Relaxed surfaces of Cu3Se2S (Cmcm)

Miller indices refer to the conventional cell with roughly a = 3.9 Å, b = 6.8 Å, c = 17.2 Å. A slab's termination, or an adsorbate's site, needn't be the most stable one. Unless it was free, the lattice is the bulk crystal's, which may come from another functional.

A (010) slab (18 Cu, 6 S and 12 Se atoms), relaxed in r2SCAN:
36
Lattice="3.8352 0 0 0 16.9543 0 0 0 26.5007" pbc="T T F"
S 1.914 12.71 8.062
Cu 1.918 10.726 9.113
Cu 1.918 14.694 9.11
Cu 3.831 12.71 9.177
Se 3.834 1.259 9.652
Se 3.834 7.203 9.655
Se 0.001 9.576 9.886
Se 0 15.84 9.887
Cu 1.916 2.012 10.8
Cu 1.916 6.448 10.801
Cu 1.913 12.711 10.779
S 1.919 4.229 11.247
S 3.831 12.707 11.874
Cu 0.002 10.375 12.161
Cu 0.003 15.041 12.161
Cu 0.001 4.231 12.341
Se 1.915 1.176 13.107
Se 1.915 7.282 13.107
Se 1.919 9.654 13.356
Se 1.919 15.759 13.355
Cu 3.834 12.704 14.121
Cu 3.832 1.894 14.302
Cu 3.832 6.56 14.302
S 0.003 4.228 14.589
S 1.916 12.706 15.216
Cu 1.921 4.224 15.684
Cu 1.918 10.487 15.661
Cu 1.918 14.924 15.662
Se 3.834 1.095 16.576
Se 3.834 7.359 16.577
Se 0 9.733 16.808
Se 0.001 15.676 16.811
Cu 0.003 4.226 17.286
Cu 1.916 2.241 17.353
Cu 1.916 6.21 17.35
S 1.92 4.226 18.4

A (130) slab (36 Cu, 12 S and 24 Se atoms), relaxed in r2SCAN with the first 24 atoms held:
72
Lattice="6.6905 0 0 0 16.9543 0 0 0 24.7682" pbc="T T F"
Cu 0.428 4.239 10.986
S 2.683 4.239 11.028
Se 5.095 9.67 11.335
Cu 0.639 10.472 11.341
Cu 0.639 14.96 11.341
Se 5.095 15.762 11.335
Se 5.179 1.193 11.476
Cu 2.945 1.995 11.469
Cu 2.945 6.483 11.469
Se 5.179 7.285 11.476
S 0.901 12.716 11.782
Cu 3.155 12.716 11.824
Cu 3.821 4.239 12.944
S 6.076 4.239 12.986
Se 1.797 9.67 13.293
Cu 4.031 10.472 13.299
Cu 4.031 14.96 13.299
Se 1.797 15.762 13.293
Se 1.881 1.193 13.434
Cu 6.338 1.995 13.427
Cu 6.338 6.483 13.427
Se 1.881 7.285 13.434
S 4.293 12.716 13.74
Cu 6.548 12.716 13.782
S 2.73 4.239 6.871
Se 4.768 9.639 7.246
Se 4.768 15.792 7.246
Se 5.014 1.171 7.426
Se 5.014 7.306 7.426
S 0.713 12.716 7.565
Cu 2.919 2.182 7.765
Cu 2.919 6.295 7.765
Cu 6.62 10.698 8.091
Cu 6.62 14.734 8.091
Cu 1.086 4.239 8.266
Cu 2.561 12.716 8.668
Cu 3.594 4.239 9.004
S 5.831 4.239 9.213
Se 1.71 9.711 9.345
Cu 3.98 10.513 9.3
Cu 3.98 14.918 9.3
Se 1.71 15.72 9.345
Cu 6.151 1.922 9.384
Cu 6.151 6.555 9.384
Se 1.735 1.169 9.508
Se 1.735 7.308 9.508
Cu -0.001 12.716 9.741
S 4.322 12.716 9.919
S 2.654 4.239 14.849
Cu 0.286 4.239 15.028
Se 5.241 9.646 15.26
Se 5.241 15.786 15.26
Se 5.266 1.234 15.423
Se 5.266 7.243 15.423
Cu 0.825 10.399 15.385
Cu 0.825 15.033 15.385
Cu 2.996 2.036 15.468
Cu 2.996 6.441 15.468
S 1.145 12.716 15.555
Cu 3.382 12.716 15.764
Cu 4.415 4.239 16.1
Cu 5.89 12.716 16.502
Cu 0.356 2.22 16.677
Cu 0.356 6.257 16.677
Cu 4.058 10.659 17.003
Cu 4.058 14.772 17.003
S 6.263 4.239 17.203
Se 1.962 9.648 17.342
Se 1.962 15.783 17.342
Se 2.208 1.162 17.523
Se 2.208 7.315 17.523
S 4.246 12.716 17.897

A (110) slab (24 Cu, 8 S and 16 Se atoms), relaxed in r2SCAN with the first 18 atoms held:
48
Lattice="3.9173 0 0 0 16.9543 0 0 0 28.1548" pbc="T T F"
S 1.538 12.716 11.505
Se 3.213 1.193 12.445
Se 3.213 7.285 12.445
Se 3.07 9.67 12.365
Se 3.07 15.762 12.365
S 0.827 4.239 13.305
Cu 1.275 1.995 13.556
Cu 1.275 6.483 13.556
Cu 1.635 12.716 13.758
Cu 2.771 4.239 14.396
Cu 3.131 10.472 14.598
Cu 3.131 14.96 14.598
S 3.578 12.716 14.85
Se 1.193 9.67 15.709
Se 1.193 15.762 15.709
Se 1.335 1.193 15.79
Se 1.335 7.285 15.79
S 2.867 4.239 16.649
S 3.088 12.438 8.083
Cu 1.125 13.309 8.123
Cu 3.073 14.724 8.543
Se 1.102 9.427 8.771
Se 1.191 1.312 8.948
Se 1.113 15.873 9.016
Se 1.18 7.086 9.062
Cu 3.053 10.476 9.446
Cu 3.167 1.953 10.129
S 2.716 4.194 10.138
Cu 3.152 6.431 10.199
Cu 3.543 12.76 10.367
Cu 0.747 4.208 11.078
Cu 1.091 10.414 11.092
Cu 1.091 14.959 11.236
Cu 3.31 1.955 16.978
Cu 3.624 12.76 17.074
Cu 3.284 6.575 17.165
Cu 0.912 4.208 17.725
Cu 1.214 10.557 17.949
S 1.657 12.799 18.006
Cu 1.217 15.035 18.018
Cu 1.258 6.387 19.043
Se 3.185 9.944 19.103
Se 3.299 1.121 19.218
Se 3.192 15.704 19.171
Cu 2.941 4.477 19.261
Se 3.216 7.596 19.418
Cu 1.359 2.334 19.58
S 0.987 4.4 20.275
